Relaxed point defects in ScGa6 (P4/nbm)

Each is one defect in a periodic cell, named by the atoms that it adds and removes. Nearby atoms may have rearranged, and its site needn't be the most stable one. Unless it was free, the lattice is the bulk crystal's, which may come from another functional.

One interstitial H atom (Ga48HSc8), relaxed in r2SCAN with the lattice free:
57
Lattice="-5.8641 -5.8641 -7.3348 -5.8694 5.8694 7.3348 -0.0104 23.467 14.6696" pbc="T T T"
Ga -6.344 -3.382 -4.721
Ga -6.324 0.457 -2.564
Ga -4.409 1.473 -1.184
Sc -1.466 1.463 0.03
Sc -4.423 4.376 0.039
Sc -7.333 1.466 0.074
Ga -4.335 1.416 1.191
Ga -10.331 1.515 1.191
Ga -7.382 4.464 1.191
Ga -6.073 2.725 2.491
Ga -9.272 3.405 2.598
Ga -3.321 3.394 2.599
Ga -5.405 5.478 2.599
Ga -8.354 6.346 2.614
Ga -2.467 6.332 2.599
Ga -6.317 8.319 2.614
Ga -6.33 12.191 4.745
Ga -9.274 5.415 4.776
Ga -3.421 5.378 4.76
Ga -6.338 6.326 4.788
Ga -8.333 8.339 4.788
Ga -2.478 8.339 4.771
Ga -5.397 9.251 4.776
Ga -4.392 7.323 6.151
Ga -7.313 10.257 6.165
Ga -1.461 10.254 6.151
Ga -4.396 13.174 6.165
Sc -4.421 10.283 7.348
Sc -7.338 13.199 7.324
Sc -1.471 13.197 7.364
Sc -4.384 16.154 7.374
Ga -7.32 10.29 8.539
Ga -10.248 13.218 8.539
Ga -4.428 13.181 8.539
Ga -7.357 16.109 8.539
Ga -2.734 17.804 9.825
Ga -5.384 11.245 9.947
Ga -6.34 14.197 9.934
Ga -3.402 15.051 9.934
Ga -9.293 15.154 9.947
Ga -5.486 17.136 9.934
Ga -8.327 18.048 9.949
Ga -5.386 15.151 12.095
Ga -9.259 17.127 12.111
Ga -6.334 18.069 12.123
Ga -8.347 20.064 12.123
Ga -2.482 20.072 12.08
Ga -5.423 21.005 12.111
Ga -3.35 17.188 12.169
Ga -4.416 19.089 13.5
Ga -7.351 22.009 13.485
Ga -1.499 22.006 13.5
Sc -4.391 21.98 14.682
Ga -7.294 21.935 15.861
H -7.343 24.933 16.747
Ga -5.404 22.994 17.267
Ga -5.468 26.809 19.504
